Relaxed surfaces of In23AgSb8S48 (Pm)

Miller indices refer to the conventional cell with roughly a = 10.6 Å, b = 15.4 Å, c = 12.5 Å, beta = 115.1°. A slab's termination, or an adsorbate's site, needn't be the most stable one. Unless it was free, the lattice is the bulk crystal's, which may come from another functional.

A (101) slab (2 Ag, 46 In, 96 S and 16 Sb atoms), relaxed in r2SCAN with the first 52 atoms held:
160
Lattice="15.5475 0 0 0 19.8842 0 0 0 27.4381" pbc="T T F"
Sb 3.854 17.264 12.033
Sb 11.693 17.264 12.033
Sb 0 17.21 12.082
Sb 1.895 13.82 12.171
Sb 5.762 13.756 12.151
Sb 9.785 13.756 12.151
Sb 13.652 13.82 12.171
Sb 7.774 17.049 12.288
S 1.94 16.004 13.409
S 13.608 16.004 13.409
S 7.774 6.262 13.542
S 3.896 6.32 13.554
S 11.652 6.32 13.554
S 5.933 15.782 13.617
S 9.615 15.782 13.617
S 0 6.339 13.652
S 5.702 9.654 13.732
S 9.846 9.654 13.732
S 2.028 19.387 13.707
S 13.52 19.387 13.707
S 5.856 19.381 13.809
S 9.692 19.381 13.809
S 3.821 13.071 13.896
S 11.727 13.071 13.896
S 0 13.356 13.893
S 2.027 2.844 13.981
S 5.859 2.832 13.953
S 9.689 2.832 13.953
S 13.52 2.844 13.981
S 1.063 10.274 14.05
S 14.485 10.274 14.05
S 7.774 12.76 14.006
In 0 1.228 14.058
In 3.935 1.2 14.419
In 7.774 1.173 14.438
In 11.613 1.2 14.419
In 1.92 5.196 14.659
In 5.834 5.159 14.738
In 9.713 5.159 14.738
In 13.627 5.196 14.659
In 7.774 8.504 14.708
In 4.137 8.23 15.196
In 11.41 8.23 15.196
Ag 0 8.168 15.444
In 5.904 11.371 15.628
In 9.644 11.371 15.628
In 7.774 14.647 15.692
In 3.897 14.631 15.875
In 11.65 14.631 15.875
In 0 14.747 15.964
In 1.929 18.698 16.129
In 13.618 18.698 16.129
S 0 17.308 7.111
S 7.774 17.411 7.118
S 3.871 17.477 7.174
S 11.676 17.477 7.174
S 5.815 10.64 7.397
S 9.732 10.64 7.397
S 5.719 0.862 7.475
S 9.828 0.862 7.475
S 1.916 10.644 7.461
S 13.631 10.644 7.461
S 5.841 13.941 7.655
S 9.707 13.941 7.655
S 1.983 13.978 7.653
S 13.565 13.978 7.653
S 1.068 2.015 7.831
S 14.48 2.015 7.831
S 7.774 3.987 7.927
Ag 0 19.556 7.868
In 7.774 12.238 8.047
In 0 12.345 8.03
In 3.883 12.27 8.057
In 11.664 12.27 8.057
In 1.928 16.341 8.323
In 5.828 16.293 8.282
In 9.719 16.293 8.282
In 13.62 16.341 8.323
In 7.774 19.542 8.494
In 4.141 19.339 8.891
In 11.407 19.339 8.891
In 6.036 2.567 9.325
In 9.512 2.567 9.325
In 7.774 5.752 9.654
S 3.861 8.183 9.743
S 11.686 8.183 9.743
In 5.833 9.859 9.787
In 9.714 9.859 9.787
In 1.936 10.018 9.883
In 13.611 10.018 9.883
S 7.774 8.136 10.092
In 1.81 2.361 10.212
In 13.737 2.361 10.212
S 1.933 4.899 10.201
S 13.615 4.899 10.201
S 2.13 18.039 10.244
S 5.897 17.974 10.187
S 9.651 17.974 10.187
S 13.417 18.039 10.244
S 3.917 11.546 10.532
S 7.774 11.459 10.495
S 11.63 11.546 10.532
S 0 11.725 10.494
S 7.774 1.224 10.575
S 4.001 1.389 10.579
S 11.547 1.389 10.579
S 0 8.473 10.575
S 0 15.237 10.622
S 3.986 15.122 10.756
S 7.774 15.103 10.758
S 11.562 15.122 10.756
S 5.859 4.636 10.854
S 9.688 4.636 10.854
In 3.959 6.125 10.976
In 11.589 6.125 10.976
In 0 6.113 11.12
S 0 1.222 11.376
In 5.866 18.588 16.2
In 9.682 18.588 16.2
In 1.753 11.208 16.312
In 13.795 11.208 16.312
S 2.223 6.987 16.427
S 13.324 6.987 16.427
S 5.845 6.955 16.497
S 9.703 6.955 16.497
S 0 0.522 16.576
S 0 4.33 16.618
S 3.858 17.004 16.595
S 11.689 17.004 16.595
S 7.774 10.075 16.736
S 7.774 16.92 16.679
S 0 17.074 16.687
S 3.918 0.452 16.833
S 11.629 0.452 16.833
S 7.774 4.085 16.803
S 3.939 10.2 16.815
S 11.609 10.2 16.815
S 7.774 0.378 16.862
S 3.965 4.019 16.993
S 11.583 4.019 16.993
S 5.851 13.54 16.965
S 9.697 13.54 16.965
S 1.932 13.615 17.091
S 13.616 13.615 17.091
S 0 10.124 17.628
Sb 0 6.05 18.332
Sb 3.898 6.058 18.359
Sb 11.649 6.058 18.359
Sb 5.389 2.599 18.521
Sb 10.159 2.599 18.521
Sb 7.774 5.748 18.531
Sb 1.763 2.551 18.794
Sb 13.785 2.551 18.794
S 1.836 4.97 19.713
S 13.712 4.97 19.713
S 5.857 4.71 19.857
S 9.691 4.71 19.857
S 3.673 2.009 20.211
S 11.874 2.009 20.211
S 0 1.929 20.398

A (101) slab (2 Ag, 46 In, 96 S and 16 Sb atoms), relaxed in r2SCAN with the first 49 atoms held:
160
Lattice="15.5475 0 0 0 19.8842 0 0 0 27.6778" pbc="T T F"
In 4.137 8.23 11.772
In 11.41 8.23 11.772
Ag 0 8.168 12.02
In 5.904 11.371 12.204
In 9.644 11.371 12.204
In 7.774 14.647 12.267
In 3.897 14.631 12.451
In 11.65 14.631 12.451
In 0 14.747 12.54
In 1.929 18.698 12.705
In 13.618 18.698 12.705
In 5.841 18.596 12.804
In 9.706 18.596 12.804
In 1.784 11.204 12.869
In 13.764 11.204 12.869
S 5.87 6.896 13.148
S 9.678 6.896 13.148
S 3.846 16.988 13.143
S 11.702 16.988 13.143
S 0 0.536 13.172
S 2.131 6.873 13.183
S 13.417 6.873 13.183
S 7.774 16.944 13.23
S 7.774 10.066 13.329
S 0 17.08 13.254
S 3.898 0.42 13.418
S 7.774 0.408 13.432
S 11.649 0.42 13.418
S 3.936 10.141 13.42
S 11.612 10.141 13.42
S 0 4.077 13.542
S 5.847 13.525 13.536
S 9.701 13.525 13.536
S 7.774 3.982 13.648
S 3.995 3.98 13.663
S 11.553 3.98 13.663
S 1.927 13.584 13.65
S 13.621 13.584 13.65
S 0 10.016 14.136
Sb 0 6.068 15
Sb 3.854 6.122 14.95
Sb 11.693 6.122 14.95
Sb 5.762 2.614 15.068
Sb 9.785 2.614 15.068
Sb 1.895 2.678 15.088
Sb 13.652 2.678 15.088
Sb 7.774 5.907 15.206
S 1.94 4.862 16.326
S 13.608 4.862 16.326
S 0 15.009 7.063
S 3.784 15.17 7.167
S 7.774 15.211 7.207
S 11.763 15.17 7.167
Sb 0 17.148 8.148
Sb 3.155 17.317 8.231
Sb 12.393 17.317 8.231
Sb 1.937 13.85 8.683
Sb 13.611 13.85 8.683
Sb 5.776 13.955 8.655
Sb 9.772 13.955 8.655
Sb 7.774 17.051 8.821
S 1.92 16.003 9.935
S 13.628 16.003 9.935
S 7.774 6.23 10.123
S 3.89 6.291 10.14
S 11.658 6.291 10.14
S 5.89 15.96 10.059
S 9.657 15.96 10.059
S 0 6.31 10.243
S 5.726 9.665 10.325
S 9.822 9.665 10.325
S 1.967 19.394 10.25
S 13.58 19.394 10.25
S 2.004 2.836 10.431
S 13.544 2.836 10.431
S 7.774 12.947 10.396
S 3.929 13.152 10.422
S 11.619 13.152 10.422
S 0 13.45 10.443
S 5.843 19.374 10.372
S 9.704 19.374 10.372
S 5.851 2.825 10.496
S 9.696 2.825 10.496
S 1.047 10.299 10.598
S 14.5 10.299 10.598
In 0 1.283 10.802
In 3.926 1.207 11.008
In 7.774 1.174 11.034
In 11.621 1.207 11.008
In 1.92 5.17 11.294
In 13.627 5.17 11.294
In 7.774 8.457 11.327
In 5.831 5.137 11.36
In 9.717 5.137 11.36
S 0 15.055 16.229
S 3.926 15.116 16.447
S 7.774 15.066 16.403
S 11.622 15.116 16.447
S 5.865 4.683 16.458
S 9.683 4.683 16.458
S 5.844 8.209 16.749
S 9.703 8.209 16.749
S 2.001 8.258 16.691
S 13.546 8.258 16.691
S 7.774 1.745 16.757
S 3.779 1.895 16.759
S 11.768 1.895 16.759
S 0 2.028 16.788
S 5.85 11.518 17.055
S 9.697 11.518 17.055
S 1.982 11.589 17.201
S 13.566 11.589 17.201
In 0 9.935 17.321
S 5.728 18.197 17.31
S 9.819 18.197 17.31
In 1.9 14.044 17.376
In 13.648 14.044 17.376
In 7.774 9.843 17.506
In 3.915 9.9 17.519
In 11.633 9.9 17.519
In 5.858 13.93 17.49
In 9.69 13.93 17.49
S 1.014 18.788 17.694
S 14.533 18.788 17.694
In 7.774 16.792 18.444
In 4.108 16.633 18.638
In 11.44 16.633 18.638
In 7.774 3.317 18.666
Ag 0 16.808 18.681
In 3.906 3.333 18.808
In 11.641 3.333 18.808
In 0 3.382 18.922
In 1.948 7.457 19.114
In 13.599 7.457 19.114
In 5.839 7.367 19.153
In 9.708 7.367 19.153
In 5.843 19.724 19.246
In 9.705 19.724 19.246
S 7.774 5.635 19.505
S 3.87 5.688 19.465
S 11.678 5.688 19.465
S 0 5.754 19.467
S 1.885 15.502 19.464
S 13.662 15.502 19.464
S 5.922 15.216 19.635
S 9.625 15.216 19.635
S 0 9.065 19.718
S 3.904 8.992 19.862
S 7.774 8.971 19.868
S 11.643 8.992 19.862
S 5.84 2.23 19.954
S 9.707 2.23 19.954
S 1.96 2.401 20.145
S 13.587 2.401 20.145
In 1.802 19.801 20.059
In 13.745 19.801 20.059
S 3.887 18.601 20.401
S 7.774 18.628 20.376
S 11.66 18.601 20.401
S 0 18.954 21.398

A (100) slab (2 Ag, 46 In, 96 S and 16 Sb atoms), relaxed in r2SCAN with the first 77 atoms held:
160
Lattice="12.8201 0 0 0 15.5475 0 0 0 32.7229" pbc="T T F"
S 6.35 5.847 11.92
S 6.35 9.701 11.92
S 6.355 1.927 12.049
S 12.466 2.028 11.993
S 12.466 13.52 11.993
S 6.355 13.621 12.049
S 12.522 5.856 12.078
S 12.522 9.692 12.078
In 11.141 0 13.152
S 3.146 3.846 13.292
S 3.227 7.774 13.346
S 3.146 11.702 13.292
S 3.121 0 13.434
In 11.344 3.935 13.452
In 11.376 7.774 13.454
In 11.344 11.613 13.452
In 1.443 1.929 13.757
In 1.581 5.841 13.792
In 1.581 9.706 13.792
In 1.443 13.618 13.757
S 9.698 2.027 13.884
S 9.695 5.859 13.854
S 9.695 9.689 13.854
S 9.698 13.52 13.884
S 0.178 0 15.015
S 0.4 3.898 15.171
S 6.466 3.896 15.232
S 0.417 7.774 15.177
S 6.51 7.774 15.193
S 0.4 11.649 15.171
S 6.466 11.652 15.232
S 6.498 0 15.327
In 7.989 1.92 15.636
In 7.989 13.627 15.636
In 8.06 5.834 15.687
In 8.06 9.713 15.687
S 3.656 5.702 17.036
S 3.656 9.846 17.036
S 10.103 0 17.088
S 10.248 3.995 17.145
S 10.238 7.774 17.133
S 10.248 11.553 17.145
In 5.139 7.774 17.316
S 3.274 1.063 17.619
In 5.618 4.137 17.604
In 5.618 11.41 17.604
S 3.274 14.485 17.619
Sb 12.084 1.895 17.74
Sb 12.129 5.762 17.691
Sb 12.129 9.785 17.691
Sb 12.084 13.652 17.74
Ag 5.795 0 17.789
S 7.458 5.87 18.14
S 7.458 9.678 18.14
S 7.496 2.131 18.159
S 7.496 13.417 18.159
S 1.092 7.774 18.811
S 0.768 3.821 18.869
S 0.768 11.727 18.869
S 0.519 0 19.007
Sb 9.093 0 19.34
Sb 9.022 3.854 19.324
Sb 9.022 11.693 19.324
Sb 9.336 7.774 19.439
In 3.102 5.904 19.534
In 3.102 9.644 19.534
S 10.798 1.94 19.896
S 4.792 7.774 19.866
S 10.798 13.608 19.896
In 3.576 1.784 20.029
S 4.772 3.936 19.982
S 11.094 5.933 19.968
S 11.094 9.615 19.968
S 4.772 11.612 19.982
In 3.576 13.764 20.029
S 5.235 0 20.543
In 0.287 7.774 21.209
S 1.817 0 7.126
S 2.006 3.984 7.065
S 2.006 11.563 7.065
S 2.019 7.774 7.169
S 8.404 5.786 7.299
S 8.404 9.762 7.299
S 11.741 2.35 7.714
S 11.741 13.197 7.714
S 7.927 1.054 7.845
Sb 3.705 5.773 7.807
Sb 3.705 9.775 7.807
S 7.927 14.494 7.845
Sb 3.761 1.896 7.888
S 11.94 5.999 7.871
S 11.94 9.548 7.871
Sb 3.761 13.651 7.888
In 10.047 7.774 8.021
In 10.162 4.22 8.12
In 10.162 11.327 8.12
Ag 10.815 0 8.539
S 5.651 7.774 8.987
Sb 0.541 3.845 9.061
S 5.208 3.772 9.057
Sb 0.541 11.703 9.061
S 5.208 11.775 9.057
S 4.96 0 9.208
Sb 0.821 0 9.326
Sb 0.885 7.774 9.386
In 7.578 5.95 9.74
In 7.578 9.597 9.74
S 2.32 1.987 9.923
S 2.32 13.56 9.923
S 2.667 5.912 10.02
S 2.667 9.636 10.02
In 8.071 1.811 10.228
In 8.071 13.736 10.228
S 9.212 3.994 10.415
S 9.241 7.774 10.393
S 9.212 11.554 10.415
S 9.671 0 10.852
In 4.751 7.774 11.373
In 4.861 3.902 11.544
In 4.861 11.645 11.544
In 4.833 0 11.711
In 0.231 3.917 21.329
In 0.231 11.631 21.329
In 0.204 0 21.485
S 7.957 2.029 21.731
S 7.957 13.518 21.731
S 1.839 1.936 21.848
S 1.856 5.814 21.765
S 8.07 5.859 21.763
S 1.856 9.734 21.765
S 8.07 9.688 21.763
S 1.839 13.612 21.848
In 6.642 0 22.976
S 11.427 3.848 23.114
In 6.893 7.774 23.108
S 11.523 7.774 23.111
S 11.427 11.7 23.114
S 11.352 0 23.205
In 6.83 3.928 23.152
In 6.83 11.62 23.152
S 5.205 5.856 23.396
S 5.205 9.692 23.396
In 9.659 1.949 23.613
In 9.816 5.853 23.601
In 9.816 9.695 23.601
In 9.659 13.599 23.613
S 5.297 1.994 23.88
S 5.297 13.554 23.88
In 2.991 5.825 24.419
In 2.991 9.723 24.419
In 2.936 1.955 24.46
In 2.936 13.593 24.46
S 8.465 0 24.803
S 8.64 3.927 24.92
S 8.658 7.774 24.919
S 8.64 11.621 24.92
S 1.86 0 25.311
S 1.906 3.918 25.346
S 1.906 11.63 25.346
S 2 7.774 25.368

A (011) slab (2 Ag, 46 In, 96 S and 16 Sb atoms), relaxed in r2SCAN with the first 92 atoms held:
160
Lattice="10.8003 0 0 -5.2952 19.4433 0 0 0 33.4272" pbc="T T F"
S 4.277 8.101 11.588
S 1.601 10.72 11.625
S 9.465 1.024 11.733
In 6.793 8.255 11.794
S 6.63 10.808 11.984
S -1.202 13.253 11.991
In -1.463 15.766 12.047
S 1.248 3.721 12.209
In 4.105 10.874 12.168
In 1.308 13.184 12.302
S 3.823 13.473 12.35
In 5.772 18.409 12.369
S 1.038 15.954 12.648
S -3.765 16.18 12.777
S -1.015 18.818 12.913
Sb 1.454 18.824 12.922
S 6.551 2.002 13.182
Sb 4.057 2.135 13.433
S 9.202 4.714 13.62
In -0.471 2.366 13.684
S 4.464 4.777 13.745
In 1.243 9.943 14.041
S 1.601 7.406 14.113
In 6.888 5.25 14.248
S 4.17 17.225 14.169
S 1.197 0.443 14.336
S 6.63 7.726 14.298
S -1.257 10.167 14.339
In 4.105 7.884 14.413
In -1.447 12.688 14.466
S 3.709 10.386 14.631
S 1.036 12.938 14.859
In 5.962 15.448 14.978
S 7.009 13.107 15.066
Sb 1.468 15.699 15.179
S -1.022 15.717 15.436
S 1.256 18.343 15.511
Sb -1.238 18.547 15.709
S 4.692 1.62 15.904
S 9.342 1.661 15.958
In 5.034 18.724 16.001
S 4.225 14.215 16.536
In 7.034 2.136 16.591
S -1.202 7.051 16.649
S 6.745 4.627 16.699
In 1.308 7.369 16.669
S 2.29 3.632 16.813
In -1.447 9.586 16.796
S -4.048 16.93 16.891
S 3.823 7.335 16.959
S 1.036 9.894 17.146
In 5.951 12.396 17.308
In 4.359 4.972 17.396
S 7.009 10.045 17.365
S -1.029 12.687 17.695
Sb 1.444 12.765 17.799
Sb -1.302 15.467 18.048
S 2.29 1.933 18.09
S 1.199 15.329 18.148
S 3.907 18.007 18.238
S -0.832 18.11 18.334
In 5.009 15.68 18.462
S 4.225 11.148 18.84
In 1.592 18.461 18.928
S 6.745 1.545 19.013
S 9.671 3.977 19.042
In -1.463 6.405 19.077
S 6.751 13.842 19.233
Ag 1.404 4.203 19.343
S 1.038 6.929 19.425
In 4.359 2.119 19.538
In 5.962 9.308 19.589
S 7.035 6.99 19.678
S 4.142 4.58 19.845
Sb 1.468 9.431 19.886
S -1.022 9.673 19.975
S 1.199 12.385 20.359
Sb -1.302 12.251 20.464
S 3.923 14.924 20.674
In 5.009 12.589 20.783
S -1.019 15.112 20.924
S -3.694 17.731 20.961
S 4.17 8.035 21.069
In 1.498 15.266 21.13
S 9.598 0.821 21.327
S 1.335 17.819 21.32
In 9.337 3.334 21.383
S 6.753 10.732 21.545
In -1.191 17.885 21.504
In 1.308 0.752 21.638
S 3.823 1.041 21.686
In 5.772 5.976 21.705
S 3.389 19.357 6.818
S -0.829 7.14 7.089
S 2.997 15.467 7.105
S 4.004 0.329 7.344
In 6.472 0.523 7.511
S 6.374 2.991 7.589
S 1.441 3.156 7.923
In 3.918 2.897 8.037
In 0.378 5.433 8.346
S 4.144 5.589 8.337
In 3.625 17.491 8.301
Sb 6.597 5.773 8.471
S -1.818 10.996 8.479
S 6.407 8.294 8.693
S 2.626 14.121 8.673
In -1.464 8.67 8.866
Sb 4.02 8.772 9.066
S 4.417 11.107 9.223
S 6.739 14.064 9.328
Ag 0.764 15.397 9.443
In 6.944 11.67 9.646
S -1.375 16.424 9.648
S 9.452 4.112 9.657
In -1.427 18.887 9.755
S 1.096 19.345 10.047
S 1.373 6.719 10.207
In 0.459 2.31 10.255
In 4.599 14.553 10.27
S -3.782 19.43 10.278
Sb 6.799 2.43 10.602
S 4.265 2.614 10.601
S 4.12 17.008 10.588
S 6.453 5.366 10.938
Sb 3.835 5.32 11.091
S -1.624 7.92 11.249
In -0.472 5.606 11.561
S 0.989 3.582 22.176
S 7.084 3.75 22.241
Sb 1.649 6.285 22.532
S -1.001 6.39 22.476
S 1.241 9.073 22.589
Sb -1.281 9.297 22.844
S 3.888 11.761 22.912
In 5.002 9.428 23.035
S -0.793 11.838 23.036
S 4.008 5.02 23.311
In -4.125 16.615 23.261
S 6.836 7.54 23.501
S -3.605 14.211 23.507
In -1.285 14.869 23.533
S 1.226 14.747 23.689
In 3.97 19.376 23.742
In 1.631 12.283 23.85
S -1.703 17.331 23.936
S 4.413 17.018 23.994
S 0.941 0.592 24.234
Sb 1.2 2.996 24.645
In 7.311 3.108 24.692
S 7.235 0.703 24.793
Sb -1.293 6.374 24.94
In 5.216 6.337 25.027
S 1.269 6.322 25.058
In 1.616 9.038 25.233
S 4.13 8.595 25.33
S -0.988 8.953 25.34
S 9.804 3.595 25.405
S 1.699 11.322 26.059
S 6.42 4.687 26.342
